Relaxed structures from a DFT study of RuP4 (P-1)

They can include metastable forms and reference structures, such as a clean host or a free molecule. Learned potentials proposed many of the starting structures, and made any amorphous part.

A crystal (RuP4), relaxed in rev-vdW-DF2:
{"group": "P-1", "cell": {"a": 4.742, "b": 7.185, "c": 7.57, "alpha": 111.09, "beta": 90.37, "gamma": 100.5}, "sites": [["P", "2i", 0.1763, 0.1621, 0.7852], ["P", "2i", 0.2042, 0.7038, 0.8756], ["P", "2i", 0.2722, 0.4267, 0.4512], ["P", "2i", 0.3395, 0.9137, 0.562], ["P", "2i", 0.3909, 0.1678, 0.2307], ["P", "2i", 0.4008, 0.6317, 0.1001], ["Ru", "1a", 0, 0, 0], ["Ru", "2i", 0.0585, 0.6264, 0.3286]]}

A crystal (RuP4), relaxed in rev-vdW-DF2:
{"group": "P2_1/c", "cell": {"a": 4.711, "b": 4.702, "c": 7.138, "beta": 99.53}, "sites": [["P", "4e", 0.2137, 0.691, 0.2483], ["P", "4e", 0.3782, 0.1513, 0.5881], ["Ru", "2a", 0, 0, 0]]}
